Relaxed structures from a DFT study of the gas-phase oxidative addition Ru(tmm)(CO)2 + CH4 → RuH(CH3)(tmm)(CO)2; tmm: trimethylenemethane

They can include metastable forms and fragments. Learned potentials proposed many of the starting structures.

A free molecule (7 C, 10 H, 2 O and 1 Ru atoms, singlet), relaxed in ωB97X-D3(BJ):
20
pbc="F F F"
Ru -0.547 0.592 -0.25
C -0.091 -1.394 0.399
H -0.059 -2.139 -0.407
H -0.821 -1.698 1.163
C 1.221 -0.964 0.96
C 2.397 -1.597 0.872
H 3.322 -1.117 1.208
H 2.468 -2.607 0.454
C 0.947 0.469 1.31
H 1.813 1.141 1.198
H 0.502 0.585 2.311
C -1.736 1.62 -1.61
H -1.293 2.589 -1.254
H -2.822 1.661 -1.452
H -1.532 1.524 -2.685
C 0.836 0.347 -1.605
O 1.606 0.153 -2.417
C -1.959 0.62 1.066
O -2.795 0.57 1.835
H -1.458 -0.355 -1.097

A free molecule (7 C, 10 H, 2 O and 1 Ru atoms, triplet), relaxed in ωB97X-D3(BJ):
20
pbc="F F F"
Ru -0.152 0.535 0.24
C 1.526 -1.023 0.239
H 2.447 -0.449 0.114
H 1.547 -1.776 1.033
C 0.687 -1.257 -0.893
C 0.498 -0.167 -1.799
H 1.356 0.453 -2.069
H -0.246 -0.286 -2.59
C -0.123 -2.443 -0.972
H -0.833 -2.577 -1.792
H -0.053 -3.215 -0.201
C -0.951 1.723 1.808
H -2.051 1.736 1.833
H -0.609 2.768 1.819
H -0.598 1.241 2.74
C 1.202 1.904 0.187
O 1.943 2.769 0.16
C -1.807 -0.465 0.401
O -2.833 -0.951 0.5
H -0.952 1.481 -0.756

The reactants' complex (7 C, 10 H, 2 O and 1 Ru atoms, singlet), relaxed in ωB97X-D3(BJ):
20
pbc="F F F"
Ru -0.187 -0.439 0.187
C -0.546 -1.031 -1.817
H -1.595 -1.206 -2.076
H 0.151 -1.772 -2.221
C -0.089 0.342 -1.698
C -1.039 1.186 -1.036
H -0.723 2.189 -0.731
H -2.098 1.083 -1.292
C 1.263 0.435 -1.236
H 1.647 1.417 -0.939
H 2.004 -0.257 -1.646
C 0.865 -1.949 0.696
O 1.495 -2.88 0.913
C -1.84 -1.094 0.875
O -2.859 -1.515 1.182
C 0.731 1.089 2.158
H 0.763 0.78 3.21
H 1.604 0.69 1.63
H 0.723 2.183 2.071
H -0.27 0.752 1.769
